Relaxed surfaces of MoAlGa (Cmcm)

Miller indices refer to the conventional cell with roughly a = 3.6 Å, b = 13.7 Å, c = 3.6 Å. A slab's termination, or an adsorbate's site, needn't be the most stable one. Unless it was free, the lattice is the bulk crystal's, which may come from another functional.

A (010) slab (4 Al, 4 Ga and 4 Mo atoms), relaxed in RPBE:
12
Lattice="3.6676 0 0 0 3.7395 0 0 0 26.4157" pbc="T T F"
Al 0 0.935 7.29
Mo 1.834 2.805 7.756
Ga 1.834 0.935 9.781
Ga 0 2.805 9.775
Mo 0 0.935 11.894
Al 1.834 2.805 12.295
Al 1.834 0.935 14.121
Mo 0 2.805 14.521
Ga 0 0.935 16.641
Ga 1.834 2.805 16.635
Mo 1.834 0.935 18.66
Al 0 2.805 19.126

A (010) slab with H added as an adsorbate (8 Al, 8 Ga, 1 H and 8 Mo atoms), relaxed in RPBE with the first 16 atoms held:
25
Lattice="3.6676 3.7395 0 -3.6676 3.7395 0 0 0 26.4157" pbc="T T F"
Al 0 0.935 6.04
Al 0 4.674 6.04
Mo -1.834 2.805 6.506
Mo 1.834 2.805 6.506
Ga 0 2.805 8.525
Ga -1.834 4.674 8.531
Ga 1.834 4.674 8.531
Ga 0 6.544 8.525
Mo 0 0.935 10.644
Mo 0 4.674 10.644
Al -1.834 2.805 11.045
Al 1.834 2.805 11.045
Al -1.834 4.674 12.871
Al 1.834 4.674 12.871
Mo 0 2.805 13.271
Mo 0 6.544 13.271
Ga -0.004 0.933 15.408
Ga -1.833 2.8 15.41
Ga 1.834 2.807 15.41
Ga 0.006 4.673 15.408
Mo 1.834 4.674 17.395
Mo -1.834 4.674 17.458
Al 0 2.804 17.954
Al 0 6.543 17.953
H -1.837 4.678 19.212

A (010) slab with H added as an adsorbate (8 Al, 8 Ga, 1 H and 8 Mo atoms), relaxed in RPBE with the first 16 atoms held:
25
Lattice="3.6676 3.7395 0 -3.6676 3.7395 0 0 0 26.4157" pbc="T T F"
Al 0 0.935 6.04
Al 0 4.674 6.04
Mo -1.834 2.805 6.506
Mo 1.834 2.805 6.506
Ga 0 2.805 8.525
Ga -1.834 4.674 8.531
Ga 1.834 4.674 8.531
Ga 0 6.544 8.525
Mo 0 0.935 10.644
Mo 0 4.674 10.644
Al -1.834 2.805 11.045
Al 1.834 2.805 11.045
Al -1.834 4.674 12.871
Al 1.834 4.674 12.871
Mo 0 2.805 13.271
Mo 0 6.544 13.271
Ga 0 0.935 15.362
Ga -1.834 2.805 15.374
Ga 1.834 2.805 15.374
Ga 0 4.674 15.373
Mo -1.912 4.674 17.418
Mo 1.912 4.674 17.418
Al 0 2.928 17.92
Al 0 6.421 17.92
H 0 0.935 18.43

A (131) slab (8 Al, 8 Ga and 8 Mo atoms), relaxed in RPBE with the first 12 atoms held:
24
Lattice="5.2379 0 0 -1.3857 7.8777 0 0 0 21.6159" pbc="T T F"
Al 0.617 1.769 9.56
Mo 3.185 7.056 9.58
Ga -0.718 4.57 9.661
Ga 1.901 4.613 9.685
Mo 3.236 2.127 9.766
Al 0.566 7.414 9.786
Al 3.286 0.463 11.83
Ga 1.951 3.265 11.931
Mo 0.617 5.751 11.85
Mo 0.667 0.822 12.036
Ga 4.57 3.308 11.955
Al 3.236 6.109 12.056
Al 3.357 3.362 7.146
Al 4.647 0.903 7.236
Ga -0.614 6.031 7.335
Ga 1.924 5.954 7.344
Mo 2.043 0.812 7.568
Mo 0.77 3.35 7.583
Mo 3.082 4.528 14.033
Mo 1.809 7.066 14.048
Ga 4.466 1.847 14.281
Ga 1.928 1.924 14.272
Al -0.795 6.974 14.38
Al 0.495 4.516 14.47

A (131) slab (8 Al, 8 Ga and 8 Mo atoms), relaxed in RPBE with the first 12 atoms held:
24
Lattice="5.2379 0 0 -1.3857 7.8777 0 0 0 21.6159" pbc="T T F"
Al 3.357 3.362 5.896
Al 4.647 0.903 5.986
Ga -0.614 6.031 6.085
Ga 1.924 5.954 6.094
Mo 2.043 0.812 6.318
Mo 0.77 3.35 6.333
Al 0.617 1.769 8.31
Mo 3.185 7.056 8.33
Ga -0.718 4.57 8.411
Ga 1.901 4.613 8.435
Mo 3.236 2.127 8.516
Al 0.566 7.414 8.536
Al 3.322 0.51 10.555
Ga 1.972 3.24 10.716
Mo 0.778 5.807 10.746
Al 3.414 6.117 10.723
Mo 0.679 0.794 10.836
Ga 4.593 3.272 10.752
Mo 3.189 4.542 12.761
Mo 1.908 7.039 12.752
Ga 2.016 1.878 13.062
Ga 4.547 1.891 13.076
Al -0.691 6.943 13.143
Al 0.606 4.478 13.278

A (131) slab with H added as an adsorbate (8 Al, 8 Ga, 1 H and 8 Mo atoms), relaxed in RPBE with the first 12 atoms held:
25
Lattice="5.2379 0 0 -1.3857 7.8777 0 0 0 21.6159" pbc="T T F"
Al 3.357 3.362 5.896
Al 4.647 0.903 5.986
Ga -0.614 6.031 6.085
Ga 1.924 5.954 6.094
Mo 2.043 0.812 6.318
Mo 0.77 3.35 6.333
Al 0.617 1.769 8.31
Mo 3.185 7.056 8.33
Ga -0.718 4.57 8.411
Ga 1.901 4.613 8.435
Mo 3.236 2.127 8.516
Al 0.566 7.414 8.536
Al 3.327 0.501 10.544
Ga 1.975 3.234 10.731
Ga 4.59 3.256 10.744
Mo 0.739 5.786 10.709
Al 3.374 6.113 10.723
Mo 0.692 0.794 10.822
Mo 3.162 4.603 12.772
Mo 1.926 7.129 12.796
Ga 2.001 1.83 13.102
Ga 4.543 1.84 13.119
Al -0.664 6.971 13.076
Al 0.568 4.39 13.172
H 2.082 5.549 13.992

A (131) slab with H added as an adsorbate (8 Al, 8 Ga, 1 H and 8 Mo atoms), relaxed in RPBE with the first 12 atoms held:
25
Lattice="5.2379 0 0 -1.3857 7.8777 0 0 0 21.6159" pbc="T T F"
Al 3.357 3.362 5.896
Al 4.647 0.903 5.986
Ga -0.614 6.031 6.085
Ga 1.924 5.954 6.094
Mo 2.043 0.812 6.318
Mo 0.77 3.35 6.333
Al 0.617 1.769 8.31
Mo 3.185 7.056 8.33
Ga -0.718 4.57 8.411
Ga 1.901 4.613 8.435
Mo 3.236 2.127 8.516
Al 0.566 7.414 8.536
Al 3.322 0.491 10.563
Ga 1.968 3.261 10.668
Mo 0.744 5.785 10.715
Al 3.381 6.086 10.696
Ga 4.588 3.263 10.765
Mo 0.682 0.775 10.876
Mo 3.183 4.569 12.74
Mo 1.906 7.108 12.821
Ga 2.023 2.014 12.987
Ga 4.555 1.859 13.125
Al -0.721 6.916 13.079
Al 0.593 4.456 13.232
H 0.696 7.311 14.186
